Relaxed structures: Fm-3m Ni(110) on I-42m Cu2CdSiTe4(110)

6 cells of Ni(110) on 1 of Cu2CdSiTe4(110), with [1-10] along [1-11]; the film is strained by +1.8% and −1.9% in the plane and +0.0% along its normal. The learned potential PET-MAD placed the film on the substrate, for up to three pairs of terminations. DFT then relaxed up to 6 Å on each side of the interface, with the rest of the substrate held and the rest of the film rigid, and the same atoms of each slab alone.

The interface (6 Cd, 12 Cu, 60 Ni, 6 Si and 24 Te atoms), relaxed in r2SCAN+rVV10:
108
Lattice="7.3118 0 0 -2.1905 6.9759 0 0 0 50.4" pbc="T T F"
Te 6.522 0.989 6.7
Cu 4.304 0.522 7.515
Te 5.471 4.468 8.643
Si 7.299 0.007 8.815
Te 2.47 0.711 9.097
Cd 3.101 3.408 9.518
Te 6.119 0.952 10.9
Cu 6.066 3.551 10.97
Cu 1.588 6.955 11.182
Te 1.244 4.426 11.32
Cd 0 0 13.278
Te 2.667 0.945 13.278
Si 2.561 3.488 13.278
Te 5.019 4.148 13.278
Te 1.278 4.43 15.265
Cu 3.656 0 15.441
Cu -1.095 3.488 15.441
Te 6.029 0.942 15.618
Si 0 0 17.605
Te 2.458 0.66 17.605
Cd 2.561 3.488 17.605
Te 5.228 4.433 17.605
Te 6.029 0.942 19.592
Cu 3.656 0 19.768
Cu -1.095 3.488 19.768
Te 1.278 4.429 19.945
Cd 0 0 21.932
Te 2.667 0.945 21.932
Si 2.561 3.488 21.932
Te 5.019 4.148 21.932
Te 1.278 4.429 23.919
Cu 3.656 0 24.095
Cu -1.095 3.488 24.095
Te 6.029 0.942 24.272
Si 0 0 26.259
Te 2.458 0.66 26.259
Cd 2.561 3.488 26.259
Te 5.228 4.433 26.259
Cu -0.838 3.451 28.25
Cu 1.649 6.844 28.228
Te 6.182 0.893 28.298
Te 1.436 4.383 28.7
Te 2.483 1.274 30.051
Te 5.123 3.937 30.524
Cd -1.939 6.756 30.901
Cu 0.083 3.129 31.329
Te 2.466 6.553 31.402
Si 2.397 3.171 31.766
Ni 3.56 1.381 32.64
Ni 6.052 1.372 32.632
Ni 3.784 4.731 32.6
Ni 1.178 1.398 32.691
Ni -1.121 4.843 32.682
Ni 1.284 4.835 32.727
Ni 5.027 6.581 33.848
Ni 0.004 3.089 33.897
Ni 4.918 3.067 33.911
Ni 0.121 6.589 33.891
Ni 2.585 6.581 33.947
Ni 2.47 3.089 34.009
Ni 1.174 1.343 35.13
Ni 3.622 1.344 35.128
Ni 6.063 1.337 35.12
Ni -1.128 4.849 35.096
Ni 3.751 4.837 35.117
Ni 1.302 4.851 35.162
Ni 0.025 3.097 36.346
Ni 5.021 6.579 36.343
Ni 2.463 3.092 36.395
Ni 4.904 3.103 36.352
Ni 0.147 6.585 36.357
Ni 2.591 6.583 36.366
Ni 1.179 1.348 37.573
Ni 3.621 1.348 37.576
Ni 6.058 1.351 37.569
Ni -1.132 4.839 37.57
Ni 1.303 4.842 37.588
Ni 3.746 4.842 37.578
Ni 0.025 3.095 38.801
Ni 2.462 3.095 38.801
Ni 4.9 3.095 38.801
Ni 0.149 6.583 38.801
Ni 2.586 6.583 38.801
Ni 5.023 6.583 38.801
Ni 1.182 1.351 40.028
Ni 3.619 1.351 40.028
Ni 6.057 1.351 40.028
Ni -1.132 4.839 40.028
Ni 1.305 4.839 40.028
Ni 3.743 4.839 40.028
Ni 0.025 3.095 41.255
Ni 2.462 3.095 41.255
Ni 4.9 3.095 41.255
Ni 0.149 6.583 41.255
Ni 2.586 6.583 41.255
Ni 5.023 6.583 41.255
Ni 1.182 1.351 42.482
Ni 3.619 1.351 42.482
Ni 6.057 1.351 42.482
Ni -1.132 4.839 42.482
Ni 1.305 4.839 42.482
Ni 3.743 4.839 42.482
Ni 0.025 3.095 43.709
Ni 2.462 3.095 43.709
Ni 4.9 3.095 43.709
Ni 0.149 6.583 43.709
Ni 2.586 6.583 43.709
Ni 5.023 6.583 43.709

The slab of I-42m Cu2CdSiTe4(110) alone (6 Cd, 12 Cu, 6 Si and 24 Te atoms), relaxed in r2SCAN+rVV10:
48
Lattice="7.3118 0 0 -2.1905 6.9759 0 0 0 40.32" pbc="T T F"
Te 6.522 0.989 7.088
Cu 4.304 0.522 7.903
Te 5.471 4.468 9.031
Si 7.299 0.007 9.203
Te 2.47 0.711 9.484
Cd 3.101 3.408 9.905
Te 6.119 0.952 11.287
Cu 6.066 3.551 11.358
Cu 1.588 6.955 11.57
Te 1.244 4.426 11.708
Cd 0 0 13.665
Te 2.667 0.945 13.665
Si 2.561 3.488 13.665
Te 5.019 4.148 13.665
Te 1.278 4.43 15.652
Cu 3.656 0 15.829
Cu -1.095 3.488 15.829
Te 6.029 0.942 16.005
Si 0 0 17.992
Te 2.458 0.66 17.992
Cd 2.561 3.488 17.992
Te 5.228 4.433 17.992
Te 6.029 0.942 19.979
Cu 3.656 0 20.156
Cu -1.095 3.488 20.156
Te 1.278 4.429 20.332
Cd 0 0 22.319
Te 2.667 0.945 22.319
Si 2.561 3.488 22.319
Te 5.019 4.148 22.319
Te 1.278 4.429 24.306
Cu 3.656 0 24.483
Cu -1.095 3.488 24.483
Te 6.029 0.942 24.659
Si 0 0 26.646
Te 2.458 0.66 26.646
Cd 2.561 3.488 26.646
Te 5.228 4.433 26.646
Te 5.985 0.955 28.585
Cu -0.987 3.483 28.75
Cu 3.502 0.059 28.951
Te 1.363 4.437 29.027
Cd -1.68 6.914 30.399
Te 5.023 4.216 30.826
Si 2.543 3.509 31.102
Te 2.88 0.978 31.265
Cu -0.466 4.03 32.405
Te 1.755 4.489 33.207

The strained slab of Fm-3m Ni(110) alone (60 Ni atoms), relaxed in r2SCAN+rVV10:
60
Lattice="7.3118 0 0 -2.1905 6.9759 0 0 0 25.6" pbc="T T F"
Ni 1.181 1.354 7.386
Ni 3.619 1.354 7.386
Ni 6.056 1.354 7.386
Ni -1.133 4.841 7.386
Ni 1.305 4.841 7.386
Ni 3.742 4.842 7.386
Ni 0.024 3.098 8.494
Ni 2.462 3.098 8.494
Ni 4.899 3.098 8.494
Ni 0.148 6.586 8.494
Ni 2.585 6.586 8.494
Ni 5.022 6.586 8.494
Ni 1.181 1.354 9.739
Ni 3.619 1.354 9.739
Ni 6.056 1.354 9.739
Ni -1.132 4.842 9.739
Ni 1.305 4.842 9.739
Ni 3.742 4.842 9.739
Ni 0.024 3.098 10.966
Ni 2.462 3.098 10.966
Ni 4.899 3.098 10.966
Ni 0.148 6.586 10.966
Ni 2.585 6.586 10.966
Ni 5.022 6.586 10.966
Ni 1.181 1.354 12.182
Ni 3.619 1.354 12.182
Ni 6.056 1.354 12.182
Ni -1.132 4.842 12.182
Ni 1.305 4.842 12.182
Ni 3.742 4.842 12.182
Ni 0.024 3.098 13.413
Ni 2.462 3.098 13.413
Ni 4.899 3.098 13.413
Ni 0.148 6.586 13.413
Ni 2.585 6.586 13.413
Ni 5.022 6.586 13.413
Ni 1.181 1.354 14.64
Ni 3.619 1.354 14.64
Ni 6.056 1.354 14.64
Ni -1.132 4.842 14.64
Ni 1.305 4.842 14.64
Ni 3.742 4.842 14.64
Ni 0.024 3.098 15.867
Ni 2.462 3.098 15.867
Ni 4.899 3.098 15.867
Ni 0.148 6.586 15.867
Ni 2.585 6.586 15.867
Ni 5.022 6.586 15.867
Ni 1.181 1.354 17.094
Ni 3.619 1.354 17.094
Ni 6.056 1.354 17.094
Ni -1.132 4.842 17.094
Ni 1.305 4.842 17.094
Ni 3.742 4.842 17.094
Ni 0.024 3.098 18.321
Ni 2.462 3.098 18.321
Ni 4.899 3.098 18.321
Ni 0.148 6.586 18.321
Ni 2.585 6.586 18.321
Ni 5.022 6.586 18.321
